Relaxed crystal structures

MgBe2B2 (P-3m1), relaxed in r2SCAN+rVV10:
{"group": "P-3m1", "cell": {"a": 3.331, "c": 5.465}, "sites": [["Mg", "1a", 0, 0, 0], ["Be", "2d", "1/3", "2/3", 0.6387], ["B", "2d", "1/3", "2/3", 0.2932]]}

MgSi2B2 (P-3m1), relaxed in r2SCAN+rVV10:
{"group": "P-3m1", "cell": {"a": 3.398, "c": 5.99}, "sites": [["Mg", "1a", 0, 0, 0], ["Si", "2d", "1/3", "2/3", 0.6491], ["B", "2d", "1/3", "2/3", 0.2778]]}

MgSi2B2 (P-3m1), relaxed in LDA:
{"group": "P-3m1", "cell": {"a": 3.377, "c": 5.925}, "sites": [["Mg", "1a", 0, 0, 0], ["Si", "2d", "1/3", "2/3", 0.6511], ["B", "2d", "1/3", "2/3", 0.2769]]}

MgAl2B2 (P-3m1), relaxed in r2SCAN+rVV10:
{"group": "P-3m1", "cell": {"a": 3.664, "c": 5.783}, "sites": [["Mg", "1a", 0, 0, 0], ["Al", "2d", "1/3", "2/3", 0.6548], ["B", "2d", "1/3", "2/3", 0.2617]]}

Mg2AlN2 (P-3m1), relaxed in r2SCAN+rVV10:
{"group": "P-3m1", "cell": {"a": 3.028, "c": 7.59}, "sites": [["Mg", "2d", "1/3", "2/3", 0.2915], ["Al", "1a", 0, 0, 0], ["N", "2d", "1/3", "2/3", 0.8513]]}

MgB4 (P6/mmm), relaxed in r2SCAN+rVV10:
{"group": "P6/mmm", "cell": {"a": 3.074, "c": 5.183}, "sites": [["Mg", "1a", 0, 0, 0], ["B", "4h", "1/3", "2/3", 0.3191]]}

Mg2VN2 (P-3m1), relaxed in r2SCAN:
{"group": "P-3m1", "cell": {"a": 2.995, "c": 7.53}, "sites": [["Mg", "2d", "1/3", "2/3", 0.3144], ["V", "1a", 0, 0, 0], ["N", "2d", "1/3", "2/3", 0.8438]]}

LiMg2N2 (P-3m1), relaxed in r2SCAN:
{"group": "P-3m1", "cell": {"a": 3.619, "c": 4.648}, "sites": [["Li", "1a", 0, 0, 0], ["Mg", "2d", "1/3", "2/3", 0.7083], ["N", "2d", "1/3", "2/3", 0.236]]}

MgSi2B2 (P-3m1), relaxed in r2SCAN+rVV10:
{"group": "P-3m1", "cell": {"a": 2.982, "c": 7.931}, "sites": [["Mg", "1a", 0, 0, 0], ["B", "2d", "1/3", "2/3", 0.5372], ["Si", "2d", "1/3", "2/3", 0.2844]]}
